Relaxed point defects in Ba2MgO3 (C2/c)

Each is one defect in a periodic cell, named by the atoms that it adds and removes. Nearby atoms may have rearranged, and its site needn't be the most stable one. Unless it was free, the lattice is the bulk crystal's, which may come from another functional.

O in place of one Ba atom (Ba23Mg12O37, charge -2), loosely relaxed in r2SCAN:
72
Lattice="-8.8573 -5.7073 0.012 -8.8573 5.7073 0.012 0.6426 0 -12.5992" pbc="T T T"
O -9.819 -1.088 -12.162
O -4.01 -1.13 -12.092
O -6.953 4.601 -12.148
Ba -12.67 -1.292 -11.627
Ba -6.81 -1.189 -11.581
Ba -9.859 4.516 -11.639
O -6.533 -3.798 -11.077
O -3.387 1.878 -10.925
O -9.47 1.983 -10.948
Ba -6.838 2.403 -10.677
Mg -9.807 0.076 -10.571
Ba -12.804 2.306 -10.617
Ba -9.528 -3.33 -10.508
Mg -3.846 0.015 -10.483
Mg -15.696 0.053 -10.479
O -11.419 -0.151 -9.564
O -14.322 -0.981 -9.496
O -8.446 -0.711 -9.478
O -5.48 0.08 -9.461
O -8.537 5.576 -9.549
O -2.607 -1.031 -9.386
Mg -12.95 -0.059 -8.405
Mg -1.249 -0.022 -8.392
Mg -7.087 0.104 -8.378
Ba -4.192 2.339 -8.203
Ba -9.904 2.402 -8.182
O -10.47 -3.829 -7.977
O -13.928 1.715 -7.989
O -7.297 2.058 -7.976
O -12.434 1.915 -7.823
Ba -9.889 -1.259 -7.285
Ba -4.423 -1.324 -7.295
Ba -15.904 -0.849 -7.249
O -12.797 -1.107 -6.762
O -7.04 -0.877 -6.698
O -9.776 4.62 -6.744
O -4.329 1.072 -5.857
O -10.095 1.125 -5.806
O -7.372 -4.573 -5.62
Ba -10.019 -4.496 -5.384
Ba -7.108 1.352 -5.352
Ba -13.022 1.162 -5.327
O -9.739 -1.911 -4.595
O -3.918 -1.945 -4.631
O -6.639 3.854 -4.601
Ba -7.105 -2.295 -4.537
Ba -12.934 -2.369 -4.417
Ba -10.149 3.382 -4.404
Mg -10.027 0.003 -4.205
Mg -4.173 -0.017 -4.234
Mg -15.962 -0.015 -4.096
O -11.674 0.036 -3.163
O -2.798 0.951 -3.203
O -5.746 0.065 -3.106
O -14.619 0.973 -3.057
O -8.725 0.999 -3.106
O -8.732 5.539 -3.075
Mg -13.271 -0.021 -2.052
Mg -7.379 0.001 -2.071
Mg -1.519 -0.04 -2.095
Ba -4.578 -2.372 -1.892
Ba -10.328 -2.335 -1.865
Ba -7.345 3.346 -1.901
O -13.573 -1.944 -1.689
O -7.706 -1.905 -1.685
O -10.835 3.79 -1.691
Ba -7.461 -4.511 -0.955
Ba -10.383 1.261 -0.954
Ba -4.39 1.19 -0.934
O -10.223 -4.599 -0.483
O -13.107 1.082 -0.422
O -7.218 1.117 -0.444

O in place of one Ba atom (Ba23Mg12O37, charge -4), relaxed in r2SCAN:
72
Lattice="-8.8573 -5.7073 0.012 -8.8573 5.7073 0.012 0.6426 0 -12.5992" pbc="T T T"
O -4.064 -1.162 -12.182
O -9.766 -0.877 -12.244
O -6.955 4.65 -12.118
Ba -12.483 -1.378 -11.618
Ba -7.014 -1.222 -11.629
Ba -9.713 4.765 -11.598
O -6.514 -3.726 -11.1
O -3.945 1.809 -11.019
O -9.514 2.085 -10.982
Ba -6.749 2.395 -10.728
Mg -3.969 -0.067 -10.561
Mg -9.804 0.151 -10.578
Ba -12.801 2.342 -10.602
Mg -15.47 0.074 -10.268
O -14.163 -1.366 -9.596
O -11.454 -0.012 -9.617
O -2.559 -0.855 -9.468
O -5.515 -0.34 -9.457
O -8.489 -0.577 -9.389
O -8.401 5.484 -9.402
O -14.678 1.003 -8.571
Ba -7.695 -3.21 -8.493
Mg -12.991 0.108 -8.424
Mg -1.194 0.069 -8.429
Mg -7.024 0.068 -8.343
Ba -4.107 2.329 -8.297
Ba -9.875 2.465 -8.259
O -7.087 1.984 -7.956
O -10.304 -3.76 -7.858
O -12.256 1.985 -7.682
Ba -4.177 -1.306 -7.314
Ba -10.151 -1.046 -7.313
Ba -6.947 4.655 -7.31
O -12.806 -1.091 -6.804
O -7.002 -1.088 -6.75
O -9.951 4.664 -6.752
O -4.311 1.082 -5.872
O -9.839 1.095 -5.815
O -7.355 -4.541 -5.718
Ba -10.081 -4.488 -5.364
Ba -13.189 1.209 -5.449
Ba -7.121 1.311 -5.373
O -3.983 -1.954 -4.615
O -9.839 -1.89 -4.57
O -6.642 3.835 -4.601
Ba -7.193 -2.291 -4.46
Ba -10.224 3.331 -4.465
Ba -12.918 -2.359 -4.436
Mg -4.239 -0.028 -4.26
Mg -16.028 -0.023 -4.171
Mg -10.065 0.033 -4.19
O -11.776 0.173 -3.273
O -5.847 0.047 -3.181
O -2.894 0.967 -3.249
O -8.83 5.479 -3.235
O -8.781 1.044 -3.096
O -14.761 0.957 -3.047
Mg -1.586 -0.045 -2.211
Mg -13.329 0.009 -2.094
Mg -7.455 0.018 -2.098
Ba -4.617 -2.399 -1.885
Ba -7.343 3.387 -1.905
Ba -10.396 -2.317 -1.77
O -13.545 -1.935 -1.744
O -7.775 -1.891 -1.726
O -10.896 3.827 -1.741
Ba -4.482 1.151 -0.957
Ba -7.534 -4.525 -0.874
Ba -10.428 1.38 -0.949
O -10.229 -4.608 -0.669
O -13.152 1.084 -0.455
O -7.252 1.14 -0.516

O in place of one Ba atom (Ba23Mg12O37, charge -1, atomic moments summing to 0.9 μB), loosely relaxed in r2SCAN:
72
Lattice="-8.8573 -5.7073 0.012 -8.8573 5.7073 0.012 0.6426 0 -12.5992" pbc="T T T"
O -9.829 -1.083 -12.157
O -4.004 -1.12 -12.096
O -6.945 4.605 -12.149
Ba -12.658 -1.293 -11.625
Ba -6.804 -1.19 -11.585
Ba -9.842 4.518 -11.633
O -6.504 -3.809 -11.085
O -3.385 1.878 -10.922
O -9.466 1.989 -10.947
Ba -12.759 2.313 -10.681
Ba -6.845 2.402 -10.693
Mg -9.797 0.084 -10.572
Ba -9.532 -3.341 -10.523
Mg -15.691 0.043 -10.481
Mg -3.844 0.015 -10.479
O -11.42 -0.088 -9.566
O -14.321 -0.99 -9.495
O -8.455 -0.728 -9.47
O -5.484 0.079 -9.46
O -8.53 5.576 -9.55
O -2.61 -1.048 -9.382
Mg -12.952 -0.079 -8.409
Mg -1.248 -0.023 -8.401
Mg -7.097 0.102 -8.388
Ba -4.195 2.336 -8.199
Ba -9.924 2.401 -8.181
O -10.468 -3.83 -7.977
O -13.94 1.735 -8.015
O -7.318 2.052 -7.985
O -12.488 1.887 -7.824
Ba -9.91 -1.256 -7.277
Ba -4.4 -1.284 -7.283
Ba -15.924 -0.896 -7.26
O -12.806 -1.096 -6.754
O -7.04 -0.855 -6.682
O -9.79 4.63 -6.744
O -4.33 1.067 -5.851
O -10.137 1.117 -5.814
O -7.33 -4.588 -5.628
Ba -10.027 -4.481 -5.374
Ba -13.004 1.157 -5.266
Ba -7.107 1.367 -5.347
O -9.738 -1.911 -4.602
O -3.914 -1.947 -4.642
O -6.649 3.847 -4.599
Ba -7.118 -2.304 -4.506
Ba -12.925 -2.378 -4.401
Ba -10.136 3.378 -4.401
Mg -10.031 0.001 -4.203
Mg -4.172 -0.021 -4.227
Mg -15.958 -0.026 -4.083
O -11.676 0.029 -3.156
O -2.804 0.957 -3.202
O -5.758 0.054 -3.121
O -14.618 0.97 -3.055
O -8.726 1.002 -3.118
O -8.727 5.563 -3.077
Mg -7.385 0.005 -2.076
Mg -1.517 -0.032 -2.102
Mg -13.272 -0.034 -2.046
Ba -4.556 -2.365 -1.889
Ba -10.329 -2.335 -1.86
Ba -7.352 3.341 -1.888
O -13.58 -1.95 -1.677
O -7.703 -1.904 -1.69
O -10.813 3.797 -1.686
Ba -7.459 -4.504 -0.954
Ba -10.373 1.271 -0.962
Ba -4.398 1.193 -0.936
O -10.21 -4.603 -0.486
O -13.107 1.081 -0.43
O -7.222 1.109 -0.444

O in place of one Ba atom (Ba23Mg12O37, charge -3, atomic moments summing to 0.9 μB), loosely relaxed in r2SCAN:
72
Lattice="-8.8573 -5.7073 0.012 -8.8573 5.7073 0.012 0.6426 0 -12.5992" pbc="T T T"
O -4.058 -1.152 -12.167
O -9.782 -0.896 -12.241
O -6.974 4.654 -12.115
Ba -6.987 -1.231 -11.651
Ba -12.442 -1.361 -11.627
Ba -0.878 -0.942 -11.623
O -6.485 -3.74 -11.073
O -3.958 1.851 -11.007
O -9.494 2.054 -10.949
Ba -6.758 2.385 -10.731
Mg -3.965 -0.038 -10.557
Mg -9.769 0.111 -10.565
Ba -12.766 2.33 -10.64
Mg -15.524 0.055 -10.382
O -14.193 -1.277 -9.556
O -11.394 -0.036 -9.565
O -2.555 -0.84 -9.468
O -8.456 -0.681 -9.409
O -5.51 -0.251 -9.442
O -8.377 5.533 -9.399
O -14.611 0.848 -8.602
Ba -7.691 -3.244 -8.508
Mg -12.917 0.041 -8.403
Mg -7.048 0.072 -8.353
Mg -1.182 0.066 -8.431
Ba -4.069 2.316 -8.285
Ba -9.966 2.45 -8.253
O -7.21 1.984 -7.963
O -10.293 -3.76 -7.874
O -12.502 2.011 -7.788
Ba -4.191 -1.248 -7.302
Ba -10.096 -1.087 -7.277
Ba -6.993 4.604 -7.272
O -12.767 -1.121 -6.795
O -7.027 -1.085 -6.761
O -9.935 4.652 -6.761
O -4.342 1.099 -5.872
O -7.33 -4.548 -5.764
O -10.018 1.121 -5.824
Ba -10.064 -4.479 -5.356
Ba -13.124 1.206 -5.412
Ba -7.135 1.288 -5.364
O -9.808 -1.882 -4.586
O -3.969 -1.941 -4.62
O -6.666 3.83 -4.607
Ba -7.165 -2.301 -4.458
Ba -12.928 -2.358 -4.414
Ba -10.206 3.358 -4.426
Mg -4.235 -0.014 -4.255
Mg -16.012 -0.01 -4.186
Mg -10.08 0.032 -4.192
O -11.764 0.142 -3.238
O -5.842 0.055 -3.179
O -2.889 0.976 -3.243
O -8.813 5.538 -3.229
O -14.729 0.967 -3.074
O -8.775 1.044 -3.128
Mg -1.575 -0.023 -2.191
Mg -13.326 0.011 -2.081
Mg -7.454 0.023 -2.103
Ba -4.592 -2.38 -1.884
Ba -7.351 3.398 -1.906
Ba -10.39 -2.311 -1.789
O -13.564 -1.926 -1.717
O -7.766 -1.89 -1.733
O -10.871 3.838 -1.728
Ba -4.487 1.159 -0.955
Ba -7.523 -4.502 -0.902
Ba -10.405 1.372 -0.939
O -10.222 -4.592 -0.645
O -7.277 1.147 -0.515
O -13.15 1.092 -0.449

O in place of one Mg atom (Ba24Mg11O37, charge +2), loosely relaxed in r2SCAN:
72
Lattice="-8.8573 -5.7073 0.012 -8.8573 5.7073 0.012 0.6426 0 -12.5992" pbc="T T T"
O -6.852 4.602 -12.166
O -9.809 -1.149 -12.117
O -4.062 -1.127 -12.139
Ba -12.657 -1.232 -11.64
Ba -9.673 4.463 -11.643
Ba -6.756 -1.323 -11.422
O -9.25 1.885 -10.952
O -3.533 1.885 -11.008
O -6.407 -3.829 -10.902
Ba -9.765 -3.403 -10.69
Ba -12.631 2.314 -10.678
Ba -6.715 2.368 -10.552
Mg -15.602 -0.025 -10.476
Mg -9.693 -0.001 -10.509
Mg -3.833 -0.004 -10.533
O -2.48 -0.972 -9.484
O -11.328 0.025 -9.467
O -5.463 0.017 -9.462
O -8.373 5.649 -9.453
O -14.286 -1.04 -9.427
O -8.393 -0.972 -9.382
Mg -12.95 -0.001 -8.398
Mg -1.138 -0.002 -8.407
Mg -7.052 0.016 -8.333
Ba -7.076 -3.383 -8.159
Ba -9.995 2.344 -8.213
Ba -4.058 2.34 -8.194
O -10.308 -3.798 -7.972
O -13.314 1.903 -7.977
O -7.372 1.935 -7.961
Ba -4.109 -1.226 -7.287
Ba -10.015 -1.204 -7.237
Ba -7.044 4.506 -7.212
O -12.77 -1.098 -6.769
O -9.855 4.607 -6.767
O -6.874 -1.102 -6.731
O -4.237 1.132 -5.852
O -7.225 -4.564 -5.785
O -10.219 1.127 -5.844
Ba -13.008 1.22 -5.358
Ba -9.953 -4.451 -5.348
Ba -7.038 1.224 -5.305
O -3.773 -1.894 -4.643
O -6.677 3.837 -4.585
O -9.627 -1.861 -4.522
Ba -12.954 -2.317 -4.433
Ba -7.033 -2.243 -4.382
Ba -10.046 3.416 -4.419
Mg -4.008 0.02 -4.271
Mg -15.907 0.04 -4.157
Mg -10.062 0.039 -4.207
O -8.848 1.315 -3.299
O -5.635 -0.168 -3.233
O -11.67 -0.016 -3.138
O -14.616 1.042 -3.066
O -2.745 0.997 -3.145
O -8.645 5.654 -3.079
Mg -13.287 -0.02 -2.072
Mg -1.432 -0.013 -2.079
Ba -7.392 3.36 -2.003
Ba -4.362 -2.378 -1.907
Ba -10.526 -2.345 -1.893
O -7.485 -0.092 -1.864
O -13.569 -1.969 -1.681
O -10.678 3.801 -1.651
O -7.712 -1.448 -1.557
Ba -4.474 1.117 -1.031
Ba -10.324 1.179 -0.981
Ba -7.399 -4.541 -0.877
O -7.392 0.715 -0.689
O -10.114 -4.586 -0.465
O -13.064 1.075 -0.445

O in place of one Mg atom (Ba24Mg11O37, charge -2), loosely relaxed in r2SCAN:
72
Lattice="-8.8573 -5.7073 0.012 -8.8573 5.7073 0.012 0.6426 0 -12.5992" pbc="T T T"
O -9.857 -1.101 -12.113
O -4.011 -1.111 -12.116
Ba -6.783 -1.091 -11.989
O -6.975 4.553 -12.025
Ba -12.619 -1.287 -11.624
Ba -9.717 4.479 -11.633
O -6.42 -3.808 -10.863
O -9.408 1.917 -10.874
O -3.342 1.906 -10.903
Ba -9.568 -3.367 -10.727
Ba -12.708 2.344 -10.702
Ba -6.789 2.393 -10.553
Mg -9.696 0.006 -10.488
Mg -3.815 0.032 -10.508
Mg -15.605 -0.002 -10.439
O -8.326 -0.951 -9.465
O -14.252 -0.987 -9.412
O -2.483 -0.977 -9.445
O -11.315 -0.037 -9.422
O -8.36 5.672 -9.404
O -5.358 0.12 -9.337
Mg -12.932 0.01 -8.363
Mg -7.026 0.025 -8.355
Mg -1.133 0.009 -8.401
Ba -10.025 2.343 -8.169
Ba -3.997 2.345 -8.208
Ba -7.058 -3.339 -8.148
O -10.253 -3.778 -7.984
O -13.283 1.918 -7.978
O -7.443 1.897 -7.848
Ba -4.112 -1.203 -7.252
Ba -9.963 -1.192 -7.246
Ba -7.026 4.468 -7.199
O -9.829 4.607 -6.784
O -12.797 -1.097 -6.747
O -6.898 -1.099 -6.738
O -4.195 1.11 -5.86
O -7.19 -4.606 -5.796
O -10.224 1.088 -5.839
Ba -9.915 -4.468 -5.338
Ba -13.034 1.24 -5.319
Ba -7.01 1.171 -5.206
O -9.858 -1.943 -4.684
O -3.706 -1.928 -4.655
O -6.654 3.799 -4.611
Ba -12.889 -2.338 -4.387
Ba -10.018 3.432 -4.426
Mg -15.899 -0.005 -4.156
Mg -10.107 -0.026 -4.225
Mg -4.012 -0.014 -4.245
Ba -7.157 -2.139 -4.073
O -5.601 -0.07 -3.207
O -11.694 0.049 -3.157
O -2.707 1.001 -3.185
O -8.879 1.491 -3.225
O -14.582 0.993 -3.098
O -8.683 5.626 -3.145
O -8.649 0.048 -2.878
Mg -13.257 -0.01 -2.053
Mg -1.442 -0.016 -2.083
Ba -10.319 -2.378 -1.875
Ba -4.404 -2.37 -1.922
Ba -7.352 3.3 -1.82
O -7.802 -2.368 -1.567
O -13.592 -1.912 -1.649
O -10.71 3.802 -1.644
Ba -4.593 1.136 -1.034
Ba -7.324 -4.658 -0.893
Ba -10.249 1.197 -0.939
O -10.128 -4.651 -0.44
O -13.08 1.078 -0.42
O -7.12 1.356 -0.182

O in place of one Mg atom (Ba24Mg11O37, charge -4), loosely relaxed in r2SCAN:
72
Lattice="-8.8573 -5.7073 0.012 -8.8573 5.7073 0.012 0.6426 0 -12.5992" pbc="T T T"
O -6.793 4.636 -12.143
O -10.152 -1.169 -11.985
Ba -6.76 -1.181 -12.031
O -3.501 -1.114 -12.047
Ba -9.702 4.461 -11.663
Ba -12.746 -1.349 -11.631
O -6.533 -3.751 -10.867
O -9.396 1.896 -10.913
O -3.324 1.9 -10.844
Ba -12.803 2.334 -10.794
Ba -9.567 -3.347 -10.732
Ba -6.801 2.427 -10.65
Mg -15.628 0.042 -10.514
Mg -9.801 0.01 -10.491
Mg -3.721 0.021 -10.478
O -8.422 -0.971 -9.494
O -5.388 0.106 -9.47
O -8.392 5.613 -9.47
O -14.287 -0.916 -9.433
O -2.498 -0.953 -9.294
O -11.354 0.093 -9.344
Mg -7.075 0.045 -8.512
Mg -1.111 0.047 -8.36
Mg -12.993 0.073 -8.351
Ba -3.958 2.371 -8.256
Ba -10.127 2.415 -8.248
Ba -7.124 -3.287 -8.127
O -7.51 1.927 -8.052
O -10.183 -3.722 -7.993
O -13.367 1.97 -7.992
Ba -7.054 4.496 -7.302
Ba -4.201 -1.19 -7.249
Ba -10.013 -1.113 -7.222
O -6.901 -0.997 -6.87
O -12.882 -1.091 -6.77
O -9.753 4.652 -6.749
O -3.985 1.139 -5.958
O -7.161 -4.666 -5.916
O -10.409 1.158 -5.917
Ba -7.155 1.281 -5.45
Ba -9.882 -4.366 -5.29
Ba -13.176 1.312 -5.314
O -6.758 3.796 -4.732
O -3.793 -1.882 -4.618
O -9.991 -1.816 -4.636
Ba -13.043 -2.377 -4.456
Ba -9.994 3.426 -4.445
Mg -15.93 -0.015 -4.26
Mg -4.04 0.045 -4.296
Mg -10.196 0.107 -4.217
O -5.671 0.597 -3.456
O -8.797 1.244 -3.464
Ba -7.302 -1.457 -3.439
O -8.666 -5.654 -3.231
O -11.711 0.251 -3.053
O -14.574 0.72 -3.137
O -2.692 0.823 -3.147
Mg -1.323 -0.049 -2.072
Mg -13.28 -0.131 -2.015
Ba -7.363 3.215 -1.994
Ba -12.794 2.98 -1.936
Ba -10.828 -2.519 -1.791
O -13.525 -2.05 -1.694
O -10.248 3.743 -1.643
O -8.813 -1.294 -1.544
O -6.169 -2.18 -1.358
Ba -4.726 0.883 -1.075
Ba -7.292 -4.477 -1.009
Ba -9.916 0.928 -1.01
O -10.032 -4.653 -0.447
O -13.266 0.916 -0.359
O -7.166 1.306 -0.25

O in place of one Mg atom (Ba24Mg11O37, charge +1, atomic moments summing to 0.9 μB), loosely relaxed in r2SCAN:
72
Lattice="-8.8573 -5.7073 0.012 -8.8573 5.7073 0.012 0.6426 0 -12.5992" pbc="T T T"
O -6.863 4.569 -12.156
O -9.826 -1.151 -12.114
O -4.042 -1.123 -12.128
Ba -12.656 -1.236 -11.653
Ba -9.679 4.462 -11.645
Ba -6.741 -1.344 -11.404
O -3.536 1.891 -11.008
O -6.387 -3.847 -10.894
O -9.27 1.89 -10.946
Ba -9.771 -3.397 -10.699
Ba -12.616 2.311 -10.684
Ba -6.725 2.355 -10.565
Mg -15.597 -0.037 -10.48
Mg -9.697 0 -10.511
Mg -3.821 0.002 -10.531
O -2.472 -0.958 -9.475
O -11.337 0.02 -9.475
O -8.367 5.665 -9.46
O -14.283 -1.055 -9.433
O -8.389 -0.948 -9.374
O -5.449 0.02 -9.449
Mg -12.952 -0.01 -8.399
Mg -1.125 0.006 -8.407
Mg -7.045 0.036 -8.326
Ba -4.051 2.337 -8.201
Ba -9.989 2.352 -8.196
Ba -7.091 -3.377 -8.148
O -10.29 -3.786 -7.981
O -13.333 1.893 -7.993
O -7.363 1.956 -7.974
Ba -4.103 -1.233 -7.276
Ba -10.013 -1.187 -7.22
Ba -7.037 4.518 -7.214
O -12.777 -1.119 -6.777
O -9.81 4.622 -6.778
O -6.862 -1.085 -6.733
O -10.27 1.123 -5.882
O -4.17 1.125 -5.877
O -7.226 -4.538 -5.78
Ba -9.946 -4.442 -5.351
Ba -13.001 1.219 -5.367
Ba -7.075 1.255 -5.277
O -3.816 -1.917 -4.647
O -6.652 3.863 -4.596
O -9.599 -1.825 -4.521
Ba -12.949 -2.338 -4.418
Ba -6.994 -2.194 -4.363
Ba -10.083 3.435 -4.425
Mg -4.026 0.005 -4.283
Mg -15.906 0.056 -4.156
Mg -10.047 0.091 -4.208
O -5.673 0.044 -3.292
O -8.878 1.406 -3.3
O -11.664 -0.025 -3.137
O -2.745 0.98 -3.15
O -14.608 1.053 -3.074
O -8.644 5.649 -3.077
Mg -13.284 -0.017 -2.077
Mg -1.433 -0.011 -2.072
Ba -7.401 3.315 -2.024
Ba -4.391 -2.367 -1.895
Ba -10.466 -2.34 -1.89
O -7.593 -0.267 -1.813
O -13.576 -1.961 -1.677
O -10.703 3.811 -1.636
O -7.622 -1.684 -1.483
Ba -4.522 1.113 -1.066
Ba -10.302 1.186 -1
Ba -7.38 -4.551 -0.881
O -7.437 0.609 -0.668
O -10.093 -4.585 -0.46
O -13.089 1.084 -0.45

O in place of one Mg atom (Ba24Mg11O37, charge -1, atomic moments summing to 0.9 μB), loosely relaxed in r2SCAN:
72
Lattice="-8.8573 -5.7073 0.012 -8.8573 5.7073 0.012 0.6426 0 -12.5992" pbc="T T T"
O -9.842 -1.113 -12.105
O -4.005 -1.105 -12.133
O -6.862 4.632 -12.063
Ba -6.772 -1.101 -11.805
Ba -12.632 -1.265 -11.617
Ba -9.713 4.479 -11.63
O -6.413 -3.768 -10.857
O -9.416 1.92 -10.856
O -3.399 1.919 -10.92
Ba -9.63 -3.376 -10.707
Ba -12.664 2.348 -10.687
Ba -6.791 2.424 -10.565
Mg -9.706 0.003 -10.482
Mg -3.808 0.035 -10.526
Mg -15.584 0.035 -10.429
O -8.339 -0.958 -9.452
O -2.48 -0.965 -9.458
O -14.26 -0.973 -9.389
O -11.312 -0.046 -9.406
O -5.394 0.084 -9.406
O -8.365 5.664 -9.437
Mg -7.027 0.022 -8.363
Mg -1.125 -0.003 -8.401
Mg -12.927 0.01 -8.346
Ba -10.017 2.326 -8.155
Ba -4.03 2.348 -8.205
Ba -7.055 -3.346 -8.145
O -10.272 -3.794 -7.986
O -13.276 1.917 -7.962
O -7.409 1.907 -7.885
Ba -9.968 -1.226 -7.269
Ba -4.096 -1.204 -7.269
Ba -7.035 4.485 -7.197
O -9.811 4.59 -6.781
O -12.759 -1.091 -6.726
O -6.885 -1.102 -6.746
O -4.189 1.1 -5.858
O -7.182 -4.58 -5.787
O -10.138 1.084 -5.793
Ba -9.962 -4.508 -5.331
Ba -13.058 1.25 -5.315
Ba -7 1.173 -5.243
O -9.885 -2.014 -4.652
O -3.675 -1.938 -4.669
O -6.674 3.824 -4.602
Ba -12.939 -2.359 -4.401
Ba -9.996 3.388 -4.412
Mg -10.197 -0.131 -4.292
Ba -7.132 -2.157 -4.17
Mg -15.912 0.021 -4.15
Mg -4.021 -0.035 -4.247
O -5.632 -0.114 -3.245
O -8.63 0.02 -3.114
O -11.692 0.079 -3.147
O -14.606 1.011 -3.067
O -2.754 0.978 -3.134
O -8.623 1.45 -3.086
O -8.688 5.653 -3.129
Mg -1.448 -0.022 -2.068
Mg -13.257 0.009 -2.04
Ba -10.438 -2.405 -1.858
Ba -4.342 -2.379 -1.916
Ba -7.334 3.402 -1.83
O -13.555 -1.912 -1.653
O -7.799 -2.238 -1.58
O -10.64 3.774 -1.639
Ba -4.741 1.103 -1.074
Ba -7.357 -4.56 -0.856
Ba -10.165 1.168 -0.908
O -10.075 -4.639 -0.437
O -13.096 1.093 -0.407
O -7.308 1.338 -0.218

O in place of one Mg atom (Ba24Mg11O37, charge -3, atomic moments summing to 0.9 μB), relaxed in r2SCAN:
72
Lattice="-8.8573 -5.7073 0.012 -8.8573 5.7073 0.012 0.6426 0 -12.5992" pbc="T T T"
O -9.991 -1.13 -12.07
O -3.601 -1.118 -12.07
O -6.809 4.658 -12.139
Ba -6.796 -1.154 -11.85
Ba -12.716 -1.325 -11.651
Ba -9.723 4.489 -11.638
O -6.494 -3.725 -10.858
O -9.426 1.928 -10.903
O -3.365 1.925 -10.849
Ba -9.612 -3.353 -10.738
Ba -12.744 2.332 -10.75
Ba -6.816 2.459 -10.626
Mg -9.777 0.029 -10.507
Mg -3.746 0.037 -10.502
Mg -15.616 0.061 -10.511
O -8.403 -0.93 -9.474
O -5.413 0.078 -9.48
O -8.377 5.655 -9.464
O -14.283 -0.919 -9.441
O -11.353 0.044 -9.395
O -2.495 -0.926 -9.324
Mg -12.973 0.053 -8.368
Mg -7.064 0.07 -8.449
Mg -1.106 0.059 -8.367
Ba -3.973 2.372 -8.253
Ba -10.092 2.42 -8.227
Ba -7.116 -3.277 -8.132
O -10.182 -3.715 -7.991
O -13.338 1.952 -7.987
O -7.47 1.961 -8.01
Ba -4.19 -1.191 -7.266
Ba -7.042 4.537 -7.27
Ba -9.996 -1.13 -7.239
O -12.856 -1.092 -6.769
O -6.908 -0.993 -6.804
O -9.733 4.66 -6.758
O -3.916 1.131 -5.954
O -10.367 1.15 -5.914
O -7.169 -4.556 -5.841
Ba -7.214 1.313 -5.361
Ba -9.927 -4.38 -5.298
Ba -13.114 1.277 -5.332
O -6.715 3.862 -4.681
O -3.788 -1.914 -4.631
O -9.817 -1.808 -4.629
Ba -13.042 -2.375 -4.449
Ba -10.01 3.445 -4.438
Mg -4.038 0.019 -4.319
Mg -15.929 0.051 -4.211
Mg -10.161 0.097 -4.227
Ba -7.139 -1.881 -3.87
O -5.739 0.37 -3.557
O -8.884 1.311 -3.388
O -8.688 -5.677 -3.193
O -11.715 0.083 -3.096
O -14.587 0.898 -3.109
O -2.758 0.852 -3.112
Mg -13.307 -0.094 -2.033
Mg -1.379 -0.037 -2.05
Ba -12.861 3.055 -1.901
Ba -7.421 3.335 -1.932
Ba -10.774 -2.499 -1.829
O -13.577 -2.027 -1.698
O -8.436 -1.97 -1.58
O -10.337 3.736 -1.623
O -6.274 -1.95 -1.391
Ba -4.934 0.826 -1.161
Ba -7.357 -4.387 -0.977
Ba -9.921 0.985 -1.01
O -10.076 -4.658 -0.425
O -13.193 0.967 -0.382
O -7.325 1.308 -0.238

Ba in place of one O atom (Ba25Mg12O35, charge +2), loosely relaxed in r2SCAN:
72
Lattice="-8.8573 -5.7073 0.012 -8.8573 5.7073 0.012 0.6426 0 -12.5992" pbc="T T T"
O -6.994 4.625 -12.105
O -9.917 -1.152 -11.979
O -4.098 -1.062 -12.027
Ba -12.68 -1.173 -11.615
Ba -9.724 4.468 -11.642
Ba -6.837 -1.179 -11.437
O -6.383 -3.763 -11.014
O -3.557 1.957 -10.89
O -9.328 1.85 -10.767
Ba -9.805 -3.407 -10.682
Ba -12.652 2.353 -10.665
Ba -6.718 2.398 -10.621
Mg -15.648 0.06 -10.51
Mg -3.867 0.049 -10.443
Mg -9.747 -0.048 -10.342
O -8.408 -5.62 -9.473
O -14.34 -0.986 -9.493
O -2.514 -0.96 -9.451
O -11.385 0.015 -9.391
O -5.483 0.062 -9.368
O -8.416 -1.007 -9.309
Mg -13.032 -0.004 -8.443
Mg -1.176 0.057 -8.432
Mg -7.099 0.055 -8.307
Ba -7.16 -3.323 -8.228
Ba -4.136 2.335 -8.164
Ba -10.077 2.357 -8.18
O -10.407 -3.759 -7.964
O -13.404 1.907 -8.048
O -7.482 1.945 -7.858
Ba -7.054 4.538 -7.337
Ba -10.107 -1.187 -7.205
Ba -4.13 -1.21 -7.211
O -12.913 -1.105 -6.802
O -9.832 4.666 -6.842
O -6.884 -1.08 -6.724
O -7.203 -4.587 -5.863
O -4.327 1.092 -5.769
O -10.407 1.188 -5.717
Ba -13.168 1.153 -5.584
Ba -10.137 -4.418 -5.347
Ba -7.011 1.169 -5.33
Ba -9.424 3.552 -4.712
O -9.686 -1.913 -4.643
O -3.982 -1.899 -4.593
O -6.807 3.875 -4.626
Ba -7.087 -2.346 -4.499
Ba -13.095 -2.321 -4.372
Mg -10.069 -0.044 -4.197
Mg -15.933 0.091 -4.178
Mg -4.201 -0.016 -4.125
O -8.754 -5.575 -3.223
O -8.852 1.138 -3.152
O -11.723 -0.256 -3.147
O -5.854 0.028 -3.065
O -2.877 0.997 -3.101
O -14.597 1.05 -3.101
Ba -11.68 2.308 -3.007
Mg -1.503 -0.004 -2.128
Mg -7.547 0.095 -2.095
Mg -13.344 -0.05 -2.039
Ba -10.516 -2.378 -1.903
Ba -7.501 3.358 -1.817
O -13.71 -1.91 -1.588
O -10.337 3.809 -1.629
Ba -5.317 -2.161 -1.536
Ba -7.573 -4.611 -0.915
Ba -4.51 1.265 -0.893
Ba -10.134 1.044 -0.587
O -12.945 1.233 -0.581
O -10.217 -4.633 -0.46
O -7.301 1.118 -0.407
